Relaxed structures: P4/mmm MnPd(101) on C2/c CaAl4O7(100)

2 cells of MnPd(101) on 1 of CaAl4O7(100), with [010] along [001]; the film is strained by −3.4% and −4.3% in the plane and +4.2% along its normal. The learned potential PET-MAD placed the film on the substrate, for up to three pairs of terminations. DFT then relaxed up to 6 Å on each side of the interface, with the rest of the substrate held and the rest of the film rigid, and the same atoms of each slab alone.

The interface (24 Al, 6 Ca, 24 Mn, 42 O and 24 Pd atoms), relaxed in r2SCAN+rVV10:
120
Lattice="5.441 0 0 0 8.8619 0 0 0 44.8" pbc="T T F"
O 3.194 8.642 7.125
Ca 4.058 6.538 7.539
O 3.003 4.479 7.945
O 4.976 2.255 8.011
Al 4.218 0.773 8.197
O 0.117 5.064 8.177
Al 1.886 8.493 8.387
Al 4.449 3.763 8.598
Al 1.705 5.212 8.803
O 2.229 6.866 8.814
O 0.091 8.486 8.845
O 2.783 0.875 9.282
O 4.25 3.864 10.438
O 1.527 4.707 10.49
Al 0.106 8.076 10.733
Al 2.832 0.796 11.019
O 4.891 6.548 11.235
Al 5.406 4.893 11.343
Al 2.738 3.845 11.416
O 1.686 8.389 11.419
O 4.463 0.391 11.453
O 2.262 2.237 11.736
Ca 0.402 1.705 12.871
O 0.402 4.14 12.871
O 3.123 4.722 12.871
Ca 3.123 7.157 12.871
O 1.822 0.466 14.282
O 4.116 2.263 14.331
Al 3.604 3.909 14.348
Al 0.884 4.953 14.348
O 1.395 6.599 14.331
O 4.542 8.396 14.282
Al 3.436 0.766 14.876
Al 0.715 8.095 14.876
O 2.036 3.926 15.239
O 4.756 4.936 15.239
O 3.329 0.505 16.645
O 0.608 8.357 16.645
Al 1.929 3.664 17.008
Al 4.649 5.197 17.008
Al 1.76 0.522 17.536
Al 4.481 8.34 17.536
O 1.249 2.168 17.553
O 3.543 3.965 17.602
O 0.822 4.897 17.602
O 3.97 6.694 17.553
O 4.962 0.291 19.014
Ca 4.962 2.726 19.014
Ca 2.242 6.136 19.014
O 2.242 8.571 19.014
O 3.192 2.178 20.384
O 3.691 4.891 20.407
Al 2.674 0.546 20.482
O 0.968 3.989 20.468
O 0.491 6.714 20.501
Al 5.394 8.352 20.504
Al 2.598 3.667 21.021
Al 5.278 5.207 21.04
O 1.141 0.451 21.414
O 3.843 8.462 21.414
O 2.6 3.827 22.804
O 5.294 4.996 22.84
Al 0.859 0.757 23.163
Al 3.6 8.112 23.153
O 3.079 6.468 23.309
O 0.196 2.283 23.388
Al 0.981 3.747 23.531
Al 3.697 4.904 23.785
O 5.157 8.46 23.808
O 2.328 0.166 23.931
Ca 1.048 6.733 24.191
O 1.242 4.574 25.037
Mn 2.491 0.23 26.096
Mn 5.177 0.193 26.238
Mn 5.203 4.694 26.428
Mn 2.529 4.68 26.511
Pd 1.128 2.375 26.635
Pd 3.857 2.441 26.551
Pd 3.848 6.908 26.706
Pd 1.138 6.975 26.888
Pd 3.84 0.572 28.635
Pd 1.128 0.56 28.711
Mn 2.496 2.791 28.826
Mn 5.203 2.787 28.829
Pd 1.13 4.999 28.837
Pd 3.857 4.992 28.817
Mn 2.526 7.239 28.973
Mn 5.174 7.241 28.969
Mn 2.49 1.135 31.047
Mn 5.207 1.134 31.042
Pd 1.128 3.345 31.122
Pd 3.849 3.346 31.12
Mn 2.491 5.564 31.111
Mn 5.208 5.565 31.115
Pd 1.129 7.8 31.149
Pd 3.849 7.806 31.169
Pd 1.128 1.68 33.395
Pd 3.848 1.68 33.395
Mn 2.488 3.895 33.395
Mn 5.209 3.895 33.395
Pd 1.128 6.111 33.395
Pd 3.848 6.111 33.395
Mn 2.488 8.326 33.395
Mn 5.209 8.326 33.395
Mn 2.488 2.194 35.72
Mn 5.209 2.194 35.72
Pd 1.128 4.41 35.72
Pd 3.848 4.41 35.72
Mn 2.488 6.625 35.72
Mn 5.209 6.625 35.72
Pd 1.128 8.841 35.72
Pd 3.848 8.841 35.72
Mn 2.488 0.493 38.044
Mn 5.209 0.493 38.044
Pd 1.128 2.708 38.044
Pd 3.848 2.708 38.044
Mn 2.488 4.924 38.044
Mn 5.209 4.924 38.044
Pd 1.128 7.139 38.044
Pd 3.848 7.139 38.044

The strained slab of P4/mmm MnPd(101) alone (24 Mn and 24 Pd atoms), relaxed in r2SCAN+rVV10:
48
Lattice="5.441 0 0 0 8.8619 0 0 0 25.6" pbc="T T F"
Mn 2.595 0.297 7.097
Mn 5.316 0.297 7.097
Mn 2.595 4.728 7.097
Mn 5.316 4.728 7.097
Pd 1.235 2.523 7.184
Pd 3.955 2.523 7.184
Pd 1.235 6.954 7.184
Pd 3.955 6.954 7.184
Pd 1.235 0.797 9.426
Pd 3.955 0.797 9.426
Mn 2.595 3.018 9.388
Mn 5.316 3.018 9.388
Pd 1.235 5.228 9.426
Pd 3.955 5.228 9.426
Mn 2.595 7.449 9.388
Mn 5.316 7.449 9.388
Mn 2.595 1.341 11.689
Mn 5.316 1.341 11.689
Pd 1.235 3.551 11.688
Pd 3.955 3.551 11.688
Mn 2.595 5.771 11.689
Mn 5.316 5.771 11.689
Pd 1.235 7.982 11.688
Pd 3.955 7.982 11.688
Pd 1.235 1.883 13.962
Pd 3.955 1.883 13.962
Mn 2.595 4.098 13.962
Mn 5.316 4.098 13.962
Pd 1.235 6.314 13.962
Pd 3.955 6.314 13.962
Mn 2.595 8.529 13.962
Mn 5.316 8.529 13.962
Pd 1.235 0.182 16.286
Pd 3.955 0.182 16.286
Mn 2.595 2.397 16.286
Mn 5.316 2.397 16.286
Pd 1.235 4.613 16.286
Pd 3.955 4.613 16.286
Mn 2.595 6.828 16.286
Mn 5.316 6.828 16.286
Mn 2.595 0.696 18.61
Mn 5.316 0.696 18.61
Pd 1.235 2.912 18.61
Pd 3.955 2.912 18.61
Mn 2.595 5.127 18.61
Mn 5.316 5.127 18.61
Pd 1.235 7.342 18.61
Pd 3.955 7.342 18.61
